Relaxed structures: Mo(110) on SiO2(0001) (quartz structure)

The metal film is strained to fit the substrate, and the learned potential PET-MAD placed it. DFT then relaxed the substrate's upper half and the film's two nearest planes, with the rest of the film rigid.

The substrate's slab alone (72 O and 36 Si atoms), relaxed in r2SCAN+rVV10:
108
Lattice="-7.3092 4.2199 0 -4.8728 -8.4399 0 0 0 34.0981" pbc="T T F"
O -9.951 -4.5 5.5
O -5.078 -4.5 5.5
O -7.515 -0.28 5.5
O -2.642 -0.281 5.5
O -7.899 -6.153 5.584
O -10.335 -1.933 5.584
O -5.462 -1.933 5.584
O -7.899 2.287 5.584
O -5.089 -7.763 5.731
O -7.525 -3.543 5.731
O -2.652 -3.543 5.731
O -5.089 0.677 5.731
Si -8.489 -4.767 6.125
Si -3.616 -4.767 6.125
Si -6.052 -0.547 6.125
Si -1.179 -0.547 6.125
Si -10.864 -3.343 6.151
Si -5.991 -3.343 6.151
Si -8.427 0.877 6.151
Si -3.554 0.877 6.151
O -8.633 -4.883 7.739
O -3.76 -4.883 7.739
O -6.196 -0.663 7.739
O -1.324 -0.663 7.739
O -10.732 -3.395 7.778
O -5.859 -3.395 7.778
O -8.295 0.825 7.778
O -3.423 0.825 7.778
Si -9.812 -4.351 8.711
Si -4.939 -4.351 8.711
Si -7.375 -0.132 8.711
Si -2.503 -0.131 8.711
O -5.902 -5.514 9.27
O -8.338 -1.294 9.27
O -3.466 -1.294 9.27
O -5.902 2.926 9.27
O -9.106 -3.663 9.984
O -4.233 -3.663 9.984
O -6.67 0.557 9.984
O -1.797 0.557 9.984
Si -6.011 -6.518 10.525
Si -8.447 -2.298 10.525
Si -3.575 -2.298 10.525
Si -6.011 1.922 10.525
O -4.532 -6.737 11.128
O -6.968 -2.517 11.128
O -2.095 -2.517 11.128
O -4.532 1.703 11.128
O -6.96 -5.953 11.707
O -9.397 -1.733 11.707
O -4.524 -1.733 11.707
O -6.96 2.487 11.707
Si -8.44 -6.179 12.306
Si -3.567 -6.179 12.306
Si -6.004 -1.959 12.306
Si -1.131 -1.959 12.306
O -8.932 -4.771 12.927
O -4.059 -4.771 12.927
O -6.495 -0.551 12.927
O -1.623 -0.55 12.927
O -10.87 -3.083 13.474
O -5.997 -3.082 13.474
O -8.433 1.137 13.474
O -3.56 1.137 13.474
Si -9.93 -4.238 14.089
Si -5.057 -4.238 14.089
Si -7.493 -0.018 14.089
Si -2.62 -0.018 14.089
O -5.904 -5.5 14.622
O -8.341 -1.28 14.622
O -3.468 -1.28 14.622
O -5.905 2.94 14.622
O -9.14 -3.631 15.357
O -4.267 -3.631 15.357
O -6.703 0.588 15.357
O -1.83 0.588 15.357
Si -6.163 -6.437 15.905
Si -8.599 -2.217 15.905
Si -3.726 -2.217 15.905
Si -6.163 2.003 15.905
O -4.877 -6.758 16.839
O -7.313 -2.538 16.839
O -2.44 -2.538 16.839
O -4.876 1.682 16.839
O -7.207 -5.668 16.874
O -9.643 -1.448 16.874
O -4.77 -1.448 16.874
O -7.207 2.772 16.874
Si -4.767 -6.838 18.464
Si -7.186 -5.491 18.487
Si -7.203 -2.618 18.464
Si -2.33 -2.618 18.464
Si -9.622 -1.271 18.487
Si -4.749 -1.271 18.487
Si -4.767 1.602 18.464
Si -7.186 2.949 18.487
O -11.482 -4.046 18.89
O -6.609 -4.046 18.89
O -9.046 0.174 18.89
O -4.173 0.174 18.89
O -8.683 -5.673 19.025
O -3.81 -5.673 19.025
O -6.246 -1.453 19.025
O -1.373 -1.453 19.025
O -6.226 -6.625 19.114
O -8.662 -2.405 19.114
O -3.79 -2.405 19.114
O -6.226 1.815 19.114

The strained film alone (44 Mo atoms), relaxed in r2SCAN+rVV10:
44
Lattice="-7.3092 4.2199 0 -4.8728 -8.4399 0 0 0 34.0981" pbc="T T F"
Mo -4.668 -7.051 21.613
Mo -9.762 -5.133 21.613
Mo -6.882 -4.749 21.613
Mo -4.003 -4.365 21.613
Mo -9.097 -2.447 21.613
Mo -6.218 -2.063 21.613
Mo -3.339 -1.68 21.613
Mo -8.433 0.238 21.613
Mo -5.553 0.622 21.613
Mo -2.674 1.006 21.613
Mo -7.768 2.924 21.613
Mo -5.774 -5.899 23.641
Mo -10.868 -3.981 23.641
Mo -7.989 -3.597 23.641
Mo -5.11 -3.214 23.641
Mo -2.23 -2.83 23.641
Mo -10.204 -1.295 23.641
Mo -7.325 -0.912 23.641
Mo -4.445 -0.528 23.641
Mo -1.566 -0.145 23.641
Mo -6.66 1.774 23.641
Mo -3.781 2.157 23.641
Mo -4.666 -7.05 25.819
Mo -9.761 -5.131 25.819
Mo -6.881 -4.748 25.819
Mo -4.002 -4.364 25.819
Mo -9.096 -2.446 25.819
Mo -6.217 -2.062 25.819
Mo -3.337 -1.679 25.819
Mo -8.432 0.24 25.819
Mo -5.552 0.623 25.819
Mo -2.673 1.007 25.819
Mo -7.767 2.925 25.819
Mo -5.774 -5.899 28.042
Mo -10.868 -3.981 28.042
Mo -7.989 -3.597 28.042
Mo -5.109 -3.213 28.042
Mo -2.23 -2.83 28.042
Mo -10.204 -1.295 28.042
Mo -7.324 -0.911 28.042
Mo -4.445 -0.528 28.042
Mo -1.565 -0.144 28.042
Mo -6.66 1.774 28.042
Mo -3.78 2.158 28.042
